Relaxed crystal structures

AlSbO4 (I41md), relaxed in r2SCAN:
{"group": "I4_1md", "cell": {"a": 6.418, "c": 5.951}, "sites": [["Al", "4a", 0, 0, 0], ["Sb", "4a", 0, 0, 0.5142], ["O", "8b", 0, 0.3014, 0.0124], ["O", "8b", 0, 0.3097, 0.4999]]}

AuAlO2 (R-3m), relaxed in r2SCAN:
{"group": "R-3m", "cell": {"a": 2.9, "c": 18.337}, "sites": [["Au", "3a", 0, 0, 0], ["Al", "3b", 0, 0, 0.5], ["O", "6c", 0, 0, 0.1153]]}

CuAlO2 (P63/mmc), relaxed in r2SCAN:
{"group": "P6_3/mmc", "cell": {"a": 2.845, "c": 11.295}, "sites": [["Cu", "2c", "1/3", "2/3", 0.25], ["Al", "2a", 0, 0, 0], ["O", "4f", "1/3", "2/3", 0.0853]]}

AlWO4 (C2/m), relaxed in r2SCAN:
{"group": "C2/m", "cell": {"a": 9.113, "b": 5.72, "c": 4.56, "beta": 92.32}, "sites": [["W", "4g", 0, 0.2721, 0], ["Al", "4i", 0.2395, 0, 0.5109], ["O", "8j", 0.1503, 0.2539, 0.302], ["O", "4i", 0.3851, 0, 0.2226], ["O", "4i", 0.0977, 0, 0.8001]]}

AlReO4 (C2/m), relaxed in r2SCAN:
{"group": "C2/m", "cell": {"a": 9.15, "b": 5.548, "c": 4.599, "beta": 93.14}, "sites": [["Re", "4g", 0, 0.2825, 0], ["Al", "4i", 0.2348, 0, 0.5124], ["O", "8j", 0.1499, 0.2585, 0.3045], ["O", "4i", 0.3805, 0, 0.2222], ["O", "4i", 0.0955, 0, 0.8047]]}

AlMoO4 (C2/m), relaxed in r2SCAN:
{"group": "C2/m", "cell": {"a": 9.091, "b": 5.711, "c": 4.55, "beta": 92.25}, "sites": [["Mo", "4g", 0, 0.2724, 0], ["Al", "4i", 0.2389, 0, 0.5112], ["O", "8j", 0.1501, 0.254, 0.3018], ["O", "4i", 0.3855, 0, 0.2213], ["O", "4i", 0.0976, 0, 0.8003]]}
